Relaxed structures from a DFT study of Al on Pt's site paired with one Pt vacancy in PtAl (P213)

They can include metastable forms and reference structures, such as a clean host or a free molecule. Learned potentials proposed many of the starting structures, and made any amorphous part.

A periodic cell (Al65Pt62), relaxed in r2SCAN:
127
Lattice="9.7591 9.7591 0 9.7591 0 9.7591 9.7591 -9.7591 0" pbc="T T T"
Al 10.474 -9.016 0.662
Pt 5.651 -4.155 0.74
Pt 5.663 0.756 0.738
Pt 15.382 0.769 0.724
Al 16.348 3.188 0.738
Al 11.476 7.949 0.748
Al 11.495 -6.399 0.76
Pt 10.498 -4.094 0.763
Pt 15.402 -4.119 0.763
Al 6.567 -1.7 0.755
Al 11.437 -1.669 0.756
Al 16.311 -1.67 0.757
Pt 10.512 0.754 0.761
Al 6.567 3.207 0.753
Al 11.442 3.185 0.763
Pt 10.5 5.614 0.767
Pt 18.806 -1.562 1.638
Pt 9.121 -6.726 1.666
Pt 13.902 -6.543 1.68
Al 8.092 -4.154 1.674
Al 12.965 -4.092 1.686
Pt 4.147 -1.713 1.684
Pt 8.995 -1.689 1.682
Pt 13.877 -1.677 1.683
Al 3.341 0.768 1.726
Al 8.091 0.759 1.685
Al 12.949 0.762 1.679
Al 17.701 0.755 1.715
Pt 8.993 3.191 1.671
Pt 13.89 3.189 1.679
Al 12.971 5.616 1.683
Al 8.085 5.657 1.686
Pt 21.192 -0.642 3.039
Pt 11.444 -5.619 3.222
Pt 16.33 -5.636 3.202
Al 10.519 -3.185 3.215
Al 15.398 -3.205 3.204
Pt 6.573 -0.752 3.19
Pt 16.291 -0.776 3.227
Pt 11.44 -0.75 3.209
Al 5.673 1.682 3.206
Al 10.51 1.695 3.203
Al 15.376 1.671 3.208
Pt 11.444 4.121 3.192
Pt 16.336 4.102 3.172
Al 15.404 6.541 3.199
Al 10.514 6.582 3.187
Al 20.288 1.73 3.335
Pt 12.984 -8.081 4.14
Al 13.885 -5.64 4.125
Pt 8.078 -3.213 4.112
Pt 12.961 -3.2 4.132
Pt 17.848 -3.174 4.106
Al 8.986 -0.758 4.114
Al 13.856 -0.764 4.138
Al 18.758 -0.739 4.109
Pt 12.956 1.678 4.126
Pt 17.81 1.68 4.144
Al 8.999 4.11 4.094
Al 13.876 4.114 4.122
Al 18.749 4.114 4.117
Pt 12.921 6.577 4.12
Al 13.884 8.987 4.114
Pt 8.08 1.74 4.195
Pt 15.407 -9.011 5.642
Pt 20.213 -4.188 5.617
Pt 10.518 -4.124 5.644
Pt 15.4 -4.128 5.642
Al 21.189 -1.675 5.615
Pt 10.491 0.778 5.607
Al 11.414 3.19 5.636
Al 16.304 3.197 5.642
Pt 15.391 5.63 5.632
Al 16.322 8.071 5.628
Al 16.316 -6.563 5.662
Al 11.44 -1.671 5.656
Al 16.307 -1.686 5.657
Pt 15.373 0.749 5.654
Pt 20.281 0.743 5.661
Al 21.204 3.203 5.666
Pt 18.764 -1.672 6.547
Pt 23.633 -1.691 6.544
Al 12.949 5.637 6.539
Pt 13.881 -6.558 6.57
Al 12.957 -4.12 6.561
Al 17.857 -4.104 6.552
Pt 9.014 -1.702 6.55
Pt 13.853 -1.674 6.596
Al 8.115 0.776 6.574
Al 12.923 0.758 6.582
Al 17.824 0.756 6.568
Al 22.733 0.752 6.571
Pt 13.872 3.171 6.581
Pt 18.757 3.19 6.56
Al 17.834 5.629 6.555
Al 10.422 1.817 7.854
Pt 16.422 -5.653 8.026
Pt 21.167 -5.622 8.011
Al 15.411 -3.214 8.079
Al 20.261 -3.209 8.055
Pt 16.311 -0.764 8.082
Pt 21.197 -0.771 8.069
Pt 26.055 -0.765 8.057
Al 15.372 1.673 8.093
Al 20.278 1.675 8.092
Al 25.195 1.695 8.065
Pt 16.309 4.112 8.075
Pt 21.198 4.117 8.086
Al 15.383 6.548 8.077
Al 20.28 6.561 8.089
Pt 11.378 -0.682 8.191
Al 18.682 8.953 8.938
Pt 17.936 -8.08 8.996
Al 18.804 -5.676 8.96
Pt 12.977 -3.229 8.99
Pt 17.844 -3.211 9.004
Pt 22.698 -3.212 8.994
Al 13.86 -0.757 9.019
Al 18.757 -0.769 8.996
Al 23.623 -0.771 8.99
Pt 17.834 1.674 8.994
Pt 22.722 1.683 8.995
Al 13.873 4.119 8.984
Al 18.751 4.11 8.988
Al 23.656 4.099 8.992
Pt 17.82 6.547 9.01
Pt 12.77 1.684 9.106

A periodic cell (Al65Pt62), relaxed in r2SCAN:
127
Lattice="9.7591 9.7591 0 9.7591 0 9.7591 9.7591 -9.7591 0" pbc="T T T"
Al 10.472 -9.015 0.712
Pt 5.657 -4.141 0.749
Pt 5.65 0.771 0.747
Pt 15.368 0.765 0.735
Al 16.343 3.186 0.749
Pt 10.505 -4.13 0.795
Pt 15.382 -4.122 0.765
Al 6.571 -1.691 0.756
Al 11.436 -1.683 0.759
Al 16.307 -1.676 0.758
Pt 10.517 0.751 0.752
Al 6.57 3.212 0.757
Al 11.443 3.186 0.763
Pt 10.501 5.617 0.767
Al 11.482 7.947 0.754
Al 11.52 -6.387 0.857
Pt 18.809 -1.557 1.641
Pt 9.177 -6.709 1.723
Pt 13.872 -6.531 1.72
Al 8.104 -4.152 1.685
Al 12.913 -4.138 1.747
Pt 4.146 -1.703 1.687
Pt 9.001 -1.685 1.68
Pt 13.87 -1.693 1.689
Al 8.09 0.757 1.675
Al 12.951 0.756 1.679
Al 17.697 0.762 1.716
Pt 9.001 3.197 1.678
Pt 13.886 3.191 1.674
Al 12.976 5.617 1.674
Al 8.08 5.66 1.682
Al 3.33 0.785 1.752
Pt 21.201 -0.655 3.058
Pt 16.333 -5.624 3.193
Al 10.564 -3.233 3.18
Al 15.387 -3.204 3.203
Pt 6.567 -0.761 3.193
Pt 11.447 -0.759 3.194
Pt 16.287 -0.769 3.217
Al 5.664 1.695 3.21
Al 10.523 1.681 3.188
Al 15.37 1.674 3.212
Pt 11.441 4.128 3.188
Pt 16.322 4.103 3.172
Al 15.409 6.546 3.196
Al 10.512 6.581 3.183
Al 20.328 1.753 3.33
Pt 12.939 -7.995 4.148
Al 13.842 -5.6 4.082
Pt 8.085 -3.208 4.103
Pt 12.926 -3.226 4.125
Pt 17.844 -3.165 4.098
Al 9.003 -0.773 4.106
Al 13.858 -0.765 4.136
Al 18.757 -0.736 4.111
Pt 8.087 1.68 4.115
Pt 12.951 1.681 4.128
Pt 17.809 1.683 4.142
Al 8.998 4.135 4.099
Al 13.873 4.117 4.12
Al 18.737 4.111 4.091
Pt 12.941 6.573 4.108
Al 13.878 8.993 4.117
Pt 15.392 -9.005 5.624
Al 16.316 -6.557 5.624
Pt 10.514 -4.188 5.558
Pt 15.402 -4.123 5.634
Pt 20.274 -4.106 5.617
Al 11.44 -1.692 5.647
Al 16.305 -1.684 5.649
Al 21.199 -1.669 5.617
Pt 10.528 0.737 5.613
Al 11.438 3.215 5.617
Al 16.303 3.202 5.644
Pt 15.394 5.636 5.633
Al 16.325 8.072 5.631
Pt 20.282 0.745 5.653
Pt 15.378 0.757 5.657
Al 21.212 3.221 5.684
Pt 18.746 -6.534 6.528
Al 12.947 -4.136 6.536
Pt 9.024 -1.711 6.549
Pt 18.76 -1.677 6.547
Pt 23.637 -1.688 6.546
Pt 13.899 -6.552 6.561
Al 17.837 -4.103 6.551
Pt 13.857 -1.687 6.58
Al 12.945 0.749 6.583
Al 8.088 0.76 6.551
Al 17.83 0.757 6.566
Al 22.737 0.757 6.566
Pt 13.869 3.175 6.582
Pt 18.76 3.195 6.558
Al 12.96 5.644 6.553
Al 17.841 5.632 6.551
Al 10.516 1.728 7.936
Pt 16.352 -5.66 8.078
Pt 21.207 -5.616 8.058
Al 15.412 -3.21 8.073
Al 20.276 -3.197 8.069
Pt 16.312 -0.759 8.079
Pt 21.203 -0.766 8.069
Pt 26.071 -0.747 8.058
Al 15.372 1.679 8.1
Al 20.279 1.677 8.089
Al 25.176 1.684 8.074
Pt 16.307 4.118 8.076
Pt 21.195 4.125 8.092
Al 20.279 6.549 8.078
Al 15.386 6.556 8.082
Pt 11.403 -0.711 8.192
Al 18.701 8.947 8.941
Al 18.788 -5.647 9.002
Pt 12.977 -3.228 8.979
Pt 17.85 -3.207 9.007
Pt 22.708 -3.207 9.013
Al 13.873 -0.763 9.022
Al 18.759 -0.77 8.995
Al 23.628 -0.777 8.996
Pt 17.839 1.678 8.993
Pt 22.719 1.681 8.994
Al 13.871 4.114 9.004
Al 18.747 4.112 8.992
Al 23.654 4.105 8.99
Pt 17.823 6.549 9.01
Pt 17.957 -8.101 9.056
Pt 12.794 1.676 9.124

A periodic cell (Al65Pt62), relaxed in r2SCAN:
127
Lattice="9.7591 9.7591 0 9.7591 0 9.7591 9.7591 -9.7591 0" pbc="T T T"
Al 10.461 -9.067 0.704
Pt 15.375 0.708 0.657
Pt 5.662 0.759 0.739
Al 16.336 3.176 0.744
Pt 10.484 5.61 0.75
Al 11.483 7.93 0.744
Al 11.486 -6.422 0.764
Pt 5.657 -4.139 0.753
Pt 10.506 -4.093 0.757
Pt 15.398 -4.119 0.756
Al 6.57 -1.691 0.755
Al 11.438 -1.665 0.753
Al 16.31 -1.665 0.79
Pt 10.518 0.759 0.753
Al 6.573 3.205 0.758
Al 11.45 3.188 0.76
Pt 18.814 -1.548 1.622
Pt 9.112 -6.725 1.659
Pt 13.899 -6.535 1.677
Al 8.096 -4.144 1.674
Al 12.965 -4.09 1.684
Pt 4.144 -1.708 1.683
Pt 9 -1.685 1.68
Pt 13.877 -1.672 1.681
Al 17.681 0.748 1.701
Al 3.346 0.77 1.738
Al 8.093 0.758 1.682
Al 12.956 0.766 1.676
Pt 9.001 3.192 1.679
Pt 13.901 3.177 1.677
Al 12.975 5.612 1.674
Al 8.088 5.654 1.679
Pt 21.189 -0.643 3.034
Pt 11.441 -5.617 3.221
Pt 16.329 -5.633 3.195
Al 10.514 -3.186 3.215
Al 15.397 -3.202 3.203
Pt 6.564 -0.758 3.188
Pt 11.443 -0.756 3.197
Pt 16.285 -0.763 3.232
Al 5.667 1.684 3.209
Al 10.517 1.681 3.194
Al 15.374 1.677 3.21
Pt 11.442 4.132 3.183
Pt 16.335 4.111 3.171
Al 10.51 6.581 3.173
Al 15.405 6.554 3.201
Al 20.288 1.737 3.34
Al 13.887 -5.641 4.126
Pt 8.072 -3.208 4.11
Pt 12.961 -3.195 4.126
Pt 17.847 -3.168 4.093
Al 8.988 -0.771 4.116
Al 13.855 -0.76 4.138
Al 18.756 -0.736 4.106
Pt 8.079 1.673 4.133
Pt 12.95 1.68 4.128
Pt 17.808 1.686 4.136
Al 8.998 4.128 4.1
Al 13.874 4.123 4.115
Al 18.747 4.12 4.119
Pt 12.933 6.592 4.117
Al 13.888 8.985 4.13
Pt 12.992 -8.083 4.151
Al 16.316 -6.569 5.638
Pt 10.506 -4.11 5.644
Pt 15.398 -4.124 5.634
Pt 20.272 -4.104 5.613
Al 21.203 -1.666 5.618
Pt 10.508 0.732 5.62
Al 11.43 3.209 5.611
Al 16.308 3.204 5.641
Pt 15.4 5.635 5.623
Pt 15.416 -9.035 5.675
Al 11.443 -1.677 5.66
Al 16.31 -1.687 5.654
Pt 20.287 0.739 5.658
Pt 15.378 0.756 5.654
Al 21.209 3.205 5.668
Al 16.346 8.117 5.673
Pt 18.742 -6.545 6.527
Al 17.838 -4.109 6.545
Pt 18.758 -1.678 6.547
Al 12.962 5.649 6.537
Pt 13.894 -6.561 6.567
Al 12.956 -4.124 6.552
Pt 8.974 -1.696 6.572
Pt 13.86 -1.676 6.588
Pt 23.719 -1.689 6.608
Al 8.031 0.705 6.603
Al 22.754 0.742 6.58
Al 12.935 0.752 6.58
Al 17.83 0.759 6.564
Pt 13.866 3.177 6.571
Pt 18.759 3.199 6.562
Al 17.821 5.646 6.566
Al 10.497 1.719 7.939
Pt 21.201 -5.615 8.044
Pt 16.352 -5.652 8.078
Al 15.413 -3.21 8.073
Al 20.275 -3.193 8.061
Pt 16.315 -0.76 8.077
Pt 21.192 -0.767 8.064
Al 25.23 1.638 8.051
Al 15.373 1.672 8.09
Al 20.283 1.681 8.084
Pt 16.314 4.101 8.079
Pt 21.205 4.122 8.083
Al 15.408 6.534 8.071
Al 20.264 6.563 8.092
Pt 11.395 -0.709 8.196
Al 18.613 8.98 8.882
Pt 17.906 -8.136 9.032
Al 18.778 -5.644 8.992
Pt 12.983 -3.233 8.981
Pt 17.843 -3.203 8.997
Pt 22.714 -3.197 8.991
Al 13.871 -0.766 9.018
Al 18.755 -0.763 8.995
Al 23.62 -0.766 8.97
Pt 17.838 1.676 8.994
Pt 22.724 1.688 8.988
Al 13.875 4.114 8.984
Al 18.748 4.111 8.988
Al 23.665 4.097 8.992
Pt 17.764 6.622 9.014
Pt 12.801 1.67 9.114

A periodic cell (Al65Pt62), relaxed in r2SCAN:
127
Lattice="9.7591 9.7591 0 9.7591 0 9.7591 9.7591 -9.7591 0" pbc="T T T"
Al 10.509 -9.051 0.725
Pt 5.653 -4.149 0.748
Al 6.531 -1.651 0.724
Pt 10.521 0.759 0.748
Pt 15.373 0.763 0.739
Al 11.519 -6.426 0.768
Pt 10.499 -4.103 0.758
Pt 15.391 -4.105 0.762
Al 11.432 -1.673 0.752
Al 16.316 -1.671 0.758
Al 6.556 3.233 0.756
Al 11.443 3.19 0.757
Al 16.345 3.182 0.753
Pt 10.498 5.608 0.76
Al 11.495 7.934 0.757
Pt 18.809 -1.571 1.645
Pt 9.124 -6.712 1.663
Pt 13.962 -6.611 1.688
Al 8.086 -4.144 1.673
Al 12.967 -4.097 1.686
Pt 4.183 -1.687 1.674
Pt 8.988 -1.691 1.671
Pt 13.874 -1.674 1.68
Al 3.495 0.723 1.679
Al 8.098 0.755 1.66
Al 12.95 0.759 1.681
Al 17.707 0.755 1.717
Pt 8.994 3.193 1.678
Pt 13.886 3.186 1.677
Al 12.976 5.61 1.676
Al 8.084 5.659 1.681
Pt 21.203 -0.618 3.016
Pt 6.557 -0.696 3.113
Pt 11.457 -5.619 3.208
Pt 16.323 -5.625 3.201
Al 10.508 -3.19 3.21
Al 15.392 -3.196 3.205
Pt 11.438 -0.766 3.196
Pt 16.292 -0.772 3.218
Al 10.522 1.676 3.187
Al 15.375 1.676 3.213
Pt 11.435 4.122 3.188
Pt 16.334 4.106 3.177
Al 10.522 6.589 3.179
Al 15.411 6.553 3.193
Al 5.669 1.691 3.25
Al 20.29 1.739 3.338
Pt 12.976 -8.09 4.139
Al 13.877 -5.635 4.122
Pt 8.062 -3.199 4.113
Pt 12.955 -3.191 4.128
Pt 17.846 -3.171 4.095
Al 8.985 -0.773 4.105
Al 13.86 -0.766 4.137
Al 18.759 -0.741 4.114
Pt 8.087 1.678 4.12
Pt 12.948 1.676 4.128
Pt 17.814 1.681 4.142
Al 8.998 4.133 4.099
Al 13.874 4.119 4.112
Al 18.749 4.117 4.116
Pt 12.939 6.589 4.093
Al 13.89 8.999 4.101
Al 16.318 -6.558 5.642
Pt 10.514 -4.127 5.638
Pt 15.394 -4.119 5.636
Pt 20.275 -4.104 5.615
Al 21.197 -1.664 5.613
Pt 10.526 0.732 5.615
Pt 15.376 0.748 5.647
Al 11.44 3.21 5.616
Al 16.305 3.188 5.645
Pt 15.395 5.628 5.628
Al 16.315 8.077 5.623
Pt 15.41 -9.011 5.654
Al 11.45 -1.678 5.663
Al 16.312 -1.68 5.655
Pt 20.27 0.741 5.66
Al 21.207 3.204 5.661
Pt 18.748 -6.538 6.528
Al 17.834 -4.103 6.549
Pt 9.01 -1.7 6.548
Pt 23.637 -1.687 6.541
Al 12.963 5.643 6.542
Pt 13.887 -6.564 6.562
Al 12.96 -4.119 6.561
Pt 13.866 -1.669 6.604
Pt 18.748 -1.678 6.564
Al 8.095 0.754 6.559
Al 12.949 0.752 6.59
Al 17.817 0.761 6.582
Al 22.726 0.751 6.564
Pt 13.874 3.175 6.566
Pt 18.757 3.178 6.572
Al 17.837 5.622 6.556
Al 10.523 1.72 7.946
Pt 16.35 -5.658 8.083
Pt 21.218 -5.628 8.051
Al 15.416 -3.201 8.077
Al 20.276 -3.191 8.067
Pt 21.19 -0.759 8.072
Pt 26.069 -0.757 8.066
Pt 16.3 -0.724 8.114
Al 15.333 1.63 8.146
Al 20.265 1.677 8.095
Al 25.176 1.685 8.086
Pt 16.3 4.106 8.066
Pt 21.202 4.115 8.081
Al 15.388 6.55 8.072
Al 20.286 6.557 8.086
Pt 11.418 -0.705 8.209
Al 18.711 8.942 8.943
Pt 17.954 -8.117 9.044
Al 18.786 -5.646 8.989
Pt 12.991 -3.219 8.991
Pt 17.837 -3.208 8.999
Pt 22.711 -3.206 8.998
Al 18.732 -0.752 9.006
Al 23.625 -0.772 8.987
Pt 22.718 1.679 8.992
Al 13.893 4.101 8.998
Al 18.747 4.1 8.986
Al 23.651 4.103 8.992
Pt 17.824 6.546 9.005
Al 13.932 -0.716 9.065
Pt 12.866 1.667 9.126
Pt 17.743 1.678 9.059

A periodic cell (Al65Pt62), relaxed in r2SCAN:
127
Lattice="9.7591 9.7591 0 9.7591 0 9.7591 9.7591 -9.7591 0" pbc="T T T"
Al 10.485 -9.025 0.699
Pt 10.488 -4.136 0.681
Al 11.435 -1.678 0.749
Pt 5.653 0.76 0.729
Pt 15.373 0.769 0.74
Al 6.568 3.212 0.747
Al 11.493 -6.387 0.756
Pt 5.656 -4.138 0.753
Pt 15.4 -4.12 0.754
Al 6.576 -1.692 0.758
Al 16.308 -1.675 0.756
Pt 10.517 0.756 0.756
Al 11.441 3.19 0.76
Al 16.339 3.186 0.752
Pt 10.498 5.615 0.761
Al 11.482 7.941 0.758
Pt 18.803 -1.565 1.641
Pt 9.121 -6.71 1.666
Pt 13.908 -6.528 1.681
Al 8.093 -4.136 1.676
Al 12.953 -4.101 1.67
Pt 4.149 -1.713 1.687
Pt 9.008 -1.698 1.682
Pt 13.875 -1.685 1.672
Al 3.352 0.773 1.728
Al 8.091 0.758 1.679
Al 12.949 0.759 1.679
Al 17.704 0.756 1.715
Pt 8.997 3.201 1.68
Pt 13.888 3.191 1.681
Al 12.975 5.617 1.682
Al 8.084 5.657 1.687
Pt 21.192 -0.635 3.036
Pt 11.436 -5.61 3.224
Pt 16.329 -5.631 3.196
Al 10.515 -3.191 3.206
Al 15.395 -3.203 3.197
Pt 6.564 -0.759 3.192
Pt 11.439 -0.758 3.194
Pt 16.289 -0.77 3.22
Al 5.668 1.687 3.201
Al 10.521 1.691 3.191
Al 15.373 1.681 3.218
Pt 11.439 4.133 3.184
Pt 16.336 4.112 3.179
Al 15.397 6.543 3.211
Al 10.512 6.582 3.186
Al 20.287 1.741 3.342
Pt 12.984 -8.078 4.139
Al 13.885 -5.631 4.119
Pt 8.074 -3.208 4.119
Pt 12.954 -3.192 4.122
Pt 17.852 -3.171 4.109
Al 8.989 -0.76 4.111
Al 13.859 -0.761 4.133
Al 18.757 -0.742 4.114
Pt 8.084 1.696 4.132
Pt 12.946 1.682 4.124
Pt 17.814 1.683 4.142
Al 9.003 4.133 4.111
Al 13.87 4.114 4.128
Al 18.745 4.121 4.121
Pt 12.928 6.564 4.127
Al 13.876 8.98 4.124
Pt 15.401 -9.003 5.637
Al 16.325 -6.558 5.639
Pt 10.517 -4.117 5.644
Pt 15.405 -4.125 5.635
Al 21.192 -1.677 5.619
Pt 10.53 0.745 5.608
Al 16.3 3.198 5.647
Al 11.462 3.26 5.647
Pt 15.37 5.624 5.645
Al 16.305 8.068 5.633
Pt 20.279 -4.135 5.654
Al 11.447 -1.671 5.655
Al 16.312 -1.685 5.652
Pt 20.279 0.742 5.658
Pt 15.37 0.762 5.653
Al 21.208 3.206 5.668
Pt 9.008 -1.694 6.546
Pt 13.888 -6.561 6.56
Pt 18.822 -6.535 6.582
Al 12.963 -4.12 6.553
Al 17.854 -4.116 6.559
Pt 13.861 -1.67 6.59
Pt 18.764 -1.676 6.554
Pt 23.62 -1.708 6.555
Al 22.734 0.748 6.567
Al 8.09 0.765 6.551
Al 12.934 0.766 6.586
Al 17.826 0.758 6.566
Pt 13.827 3.178 6.607
Pt 18.759 3.194 6.559
Al 12.892 5.572 6.614
Al 17.828 5.633 6.554
Al 10.546 1.73 7.941
Al 20.32 -3.231 8.037
Pt 16.338 -5.665 8.076
Al 15.416 -3.209 8.07
Pt 16.32 -0.761 8.079
Pt 21.203 -0.758 8.071
Pt 26.067 -0.749 8.06
Al 15.372 1.681 8.09
Al 20.277 1.68 8.089
Al 25.172 1.679 8.079
Pt 16.313 4.116 8.07
Pt 21.203 4.122 8.082
Al 15.378 6.551 8.078
Al 20.279 6.557 8.085
Pt 11.417 -0.711 8.202
Al 13.841 4.139 8.948
Al 18.706 8.944 8.941
Pt 17.962 -8.109 9.042
Al 18.763 -5.636 8.972
Pt 12.986 -3.228 8.987
Pt 17.843 -3.196 8.987
Pt 22.678 -3.241 8.991
Al 13.881 -0.763 9.019
Al 18.766 -0.765 8.994
Al 23.624 -0.775 8.992
Pt 17.835 1.678 8.995
Pt 22.718 1.683 8.996
Al 18.751 4.11 8.99
Al 23.651 4.102 8.997
Pt 17.821 6.552 9.008
Pt 12.761 1.749 9.108

A periodic cell (Al65Pt62), relaxed in r2SCAN:
127
Lattice="9.7591 9.7591 0 9.7591 0 9.7591 9.7591 -9.7591 0" pbc="T T T"
Al 10.475 -9.031 0.713
Pt 5.652 -4.146 0.749
Pt 5.661 0.751 0.743
Pt 15.365 0.767 0.736
Al 16.344 3.182 0.743
Al 11.476 7.945 0.739
Al 11.493 -6.408 0.762
Pt 10.496 -4.091 0.759
Pt 15.398 -4.116 0.756
Al 6.576 -1.694 0.766
Al 11.441 -1.665 0.763
Al 16.313 -1.672 0.757
Pt 10.512 0.75 0.754
Al 6.57 3.206 0.76
Al 11.439 3.177 0.764
Pt 10.498 5.609 0.763
Pt 18.81 -1.562 1.628
Pt 9.114 -6.717 1.665
Pt 13.895 -6.536 1.678
Al 8.092 -4.134 1.681
Al 12.962 -4.085 1.689
Pt 4.143 -1.713 1.685
Pt 9.005 -1.675 1.702
Pt 13.868 -1.672 1.694
Al 3.345 0.762 1.736
Al 8.094 0.758 1.691
Al 12.939 0.765 1.695
Al 17.692 0.753 1.712
Pt 9.001 3.192 1.68
Pt 13.887 3.178 1.689
Al 12.973 5.607 1.676
Al 8.084 5.654 1.685
Pt 21.185 -0.645 3.045
Pt 11.44 -5.616 3.218
Pt 16.333 -5.64 3.197
Al 10.517 -3.177 3.217
Al 15.393 -3.202 3.201
Pt 6.58 -0.757 3.203
Pt 16.282 -0.768 3.22
Pt 11.43 -0.726 3.241
Al 10.492 1.638 3.239
Al 5.669 1.687 3.206
Al 15.364 1.677 3.217
Pt 11.43 4.12 3.183
Pt 16.337 4.107 3.171
Al 10.508 6.579 3.179
Al 15.412 6.55 3.199
Al 20.283 1.738 3.345
Pt 12.977 -8.078 4.137
Al 13.886 -5.637 4.121
Pt 8.084 -3.193 4.121
Pt 12.953 -3.197 4.132
Pt 17.841 -3.177 4.101
Al 13.84 -0.752 4.146
Al 18.749 -0.743 4.11
Pt 8.112 1.677 4.146
Pt 17.809 1.683 4.139
Al 9.006 4.114 4.111
Al 13.873 4.111 4.11
Al 18.744 4.123 4.116
Pt 12.934 6.573 4.103
Al 13.883 8.985 4.113
Al 9.055 -0.7 4.176
Pt 12.874 1.678 4.187
Pt 15.392 -9.005 5.631
Al 16.327 -6.566 5.638
Pt 10.51 -4.129 5.639
Pt 15.395 -4.128 5.639
Pt 20.264 -4.098 5.621
Al 16.304 -1.688 5.648
Al 21.195 -1.665 5.612
Al 11.4 -1.636 5.628
Pt 15.389 0.758 5.645
Al 11.423 3.232 5.613
Al 16.308 3.205 5.64
Pt 15.393 5.631 5.627
Al 16.325 8.079 5.633
Pt 20.275 0.74 5.66
Al 21.205 3.204 5.667
Pt 18.801 -6.618 6.529
Al 17.838 -4.116 6.547
Pt 9.038 -1.663 6.541
Pt 23.634 -1.687 6.547
Al 8.107 0.729 6.505
Al 12.959 5.646 6.541
Pt 13.888 -6.563 6.561
Al 12.95 -4.124 6.555
Pt 13.856 -1.683 6.575
Pt 18.754 -1.68 6.552
Al 12.961 0.752 6.561
Al 17.828 0.754 6.571
Al 22.727 0.755 6.569
Pt 13.87 3.175 6.573
Pt 18.754 3.19 6.56
Al 17.836 5.632 6.557
Al 10.529 1.667 7.885
Pt 21.201 -5.615 8.046
Pt 16.364 -5.663 8.069
Al 15.407 -3.212 8.074
Al 20.273 -3.189 8.07
Pt 16.311 -0.766 8.08
Pt 21.197 -0.766 8.072
Pt 11.416 -0.687 8.093
Pt 26.064 -0.746 8.064
Al 15.376 1.671 8.093
Al 20.274 1.676 8.091
Al 25.179 1.683 8.074
Pt 16.304 4.107 8.076
Pt 21.198 4.114 8.085
Al 15.396 6.557 8.072
Al 20.28 6.553 8.075
Al 18.719 8.95 8.919
Pt 17.964 -8.125 9.034
Al 18.781 -5.648 8.986
Pt 12.972 -3.223 8.986
Pt 17.837 -3.205 8.998
Pt 22.713 -3.2 8.992
Al 13.871 -0.775 9.018
Al 18.753 -0.769 9.003
Al 23.625 -0.771 8.994
Pt 17.831 1.676 8.999
Pt 22.717 1.678 8.997
Al 13.874 4.116 8.986
Al 18.747 4.108 8.991
Al 23.654 4.098 8.993
Pt 17.826 6.557 8.998
Pt 12.792 1.664 9.121
